Relaxed surfaces of BiY4Te4 (P-3m1)

Miller indices refer to the conventional cell with roughly a = 4.3 Å, c = 17.9 Å. A slab's termination, or an adsorbate's site, needn't be the most stable one. Unless it was free, the lattice is the bulk crystal's, which may come from another functional.

A (0001) slab (1 Bi, 4 Te and 4 Y atoms), relaxed in r2SCAN+rVV10:
9
Lattice="4.3772 0 0 -2.1886 3.7908 0 0 0 29.6525" pbc="T T F"
Te 2.189 1.264 7.647
Y 0 0 9.216
Te 0 2.527 11.198
Y 2.189 1.264 13.069
Bi 0 0 14.826
Y 0 2.527 16.583
Te 2.189 1.264 18.455
Y 0 0 20.437
Te 0 2.527 22.005
